Relaxed structures: P63/mmc NiAs(10-10) on F-43m InAs(110)

3 cells of NiAs(10-10) on 2 of InAs(110), with [1-21-3] along [001]; the film is strained by −0.6% and −2.2% in the plane and +1.6% along its normal. The learned potential PET-MAD placed the film on the substrate, for up to three pairs of terminations. DFT then relaxed up to 6 Å on each side of the interface, with the rest of the substrate held and the rest of the film rigid, and the same atoms of each slab alone.

The interface (46 As, 22 In and 24 Ni atoms), relaxed in r2SCAN+rVV10:
92
Lattice="0 6.0877 0 -8.6093 0 0 0 0 50.4" pbc="T T F"
As -6.452 1.722 7.697
As -2.147 1.722 7.697
In -8.607 0.433 8.43
In -4.302 0.433 8.43
In -6.447 3.034 10.009
In -2.143 3.034 10.009
As -8.6 4.554 10.131
As -4.296 4.554 10.131
As -6.453 1.553 12.224
As -2.148 1.553 12.224
In -8.606 0.021 12.283
In -4.301 0.021 12.283
In -6.457 3.044 14.401
In -2.152 3.044 14.401
As -4.305 4.566 14.401
As 0 4.566 14.401
In -4.305 0 16.553
In 0 0 16.553
As -6.457 1.522 16.553
As -2.152 1.522 16.553
In -6.457 3.044 18.705
In -2.152 3.044 18.705
As -4.305 4.566 18.705
As 0 4.566 18.705
In -4.305 0 20.858
In 0 0 20.858
As -6.457 1.522 20.858
As -2.152 1.522 20.858
In -6.457 3.044 23.01
In -2.152 3.044 23.01
As -4.305 4.566 23.01
As 0 4.566 23.01
In -4.319 0.079 25.09
As -2.108 1.514 25.176
As -6.493 1.566 25.189
In -8.588 6.054 25.182
As -4.287 4.419 27.057
In -2.066 3.06 27.325
In -6.546 3.101 27.373
As -0.018 4.705 27.46
In -3.946 0.054 28.907
As -6.308 1.237 29.247
In -0.097 0.133 29.747
As -2.171 1.857 29.701
As -8.455 3.803 31.328
As -5.453 2.022 31.382
As -3.069 5.409 31.39
Ni -3.156 1.558 32.018
Ni -0.759 5.834 32.286
Ni -6.346 3.854 32.431
Ni -2.004 3.726 32.54
Ni -7.579 1.698 32.559
Ni -5.061 6.087 32.58
As -1.216 1.769 33.377
As -4.182 3.942 33.385
As -7.216 5.719 33.379
As -4.029 0.956 34.396
As -6.994 2.86 34.502
As -1.288 4.888 34.461
Ni -6.234 0.796 35.394
Ni -3.464 4.951 35.444
Ni -1.945 0.83 35.496
Ni -4.844 2.877 35.528
Ni -0.546 2.863 35.467
Ni -7.75 4.896 35.535
As -8.431 0.845 36.554
As -2.691 2.875 36.554
As -5.561 4.904 36.554
As -5.561 1.861 37.557
As -8.43 3.89 37.557
As -2.691 5.919 37.557
Ni -7.709 1.865 38.624
Ni -3.413 1.857 38.623
Ni -6.283 3.886 38.623
Ni -1.969 3.894 38.624
Ni -4.839 5.923 38.624
Ni -0.543 5.915 38.623
As -1.256 1.861 39.634
As -4.126 3.89 39.634
As -6.995 5.919 39.634
As -4.128 0.846 40.773
As -6.998 2.876 40.773
As -1.258 4.905 40.773
Ni -6.302 0.815 41.632
Ni -1.955 0.876 41.628
Ni -0.563 2.844 41.632
Ni -4.825 2.905 41.628
Ni -7.695 4.934 41.628
Ni -3.432 4.873 41.632
As -8.433 0.843 42.724
As -2.693 2.873 42.724
As -5.563 4.902 42.724

The strained slab of P63/mmc NiAs(10-10) alone (24 As and 24 Ni atoms), relaxed in r2SCAN+rVV10:
48
Lattice="0 6.0877 0 -8.6093 0 0 0 0 25.6" pbc="T T F"
As -5.58 1.867 7.107
As -8.45 3.896 7.107
As -2.71 5.926 7.107
Ni -3.449 1.841 8.219
Ni -7.71 1.894 8.219
Ni -6.319 3.87 8.219
Ni -1.971 3.923 8.219
Ni -0.58 5.899 8.219
Ni -4.841 5.952 8.219
As -1.275 1.867 9.083
As -4.145 3.897 9.083
As -7.015 5.926 9.083
As -4.144 0.852 10.229
As -7.014 2.882 10.229
As -1.274 4.911 10.229
Ni -6.297 0.847 11.243
Ni -1.991 0.858 11.242
Ni -4.86 2.887 11.242
Ni -0.558 2.876 11.243
Ni -7.73 4.917 11.242
Ni -3.428 4.905 11.243
As -8.449 0.852 12.297
As -2.709 2.882 12.297
As -5.579 4.911 12.297
As -5.579 1.868 13.301
As -8.448 3.897 13.301
As -2.709 5.926 13.301
Ni -7.727 1.872 14.367
Ni -3.431 1.864 14.367
Ni -6.301 3.893 14.367
Ni -1.987 3.901 14.367
Ni -4.857 5.93 14.367
Ni -0.561 5.922 14.367
As -1.274 1.868 15.377
As -4.144 3.897 15.377
As -7.013 5.926 15.377
As -4.146 0.853 16.516
As -7.016 2.882 16.516
As -1.276 4.912 16.516
Ni -6.32 0.822 17.375
Ni -1.973 0.882 17.371
Ni -4.843 2.912 17.371
Ni -0.581 2.851 17.375
Ni -7.713 4.941 17.371
Ni -3.45 4.88 17.375
As -8.451 0.85 18.467
As -2.711 2.88 18.467
As -5.581 4.909 18.467
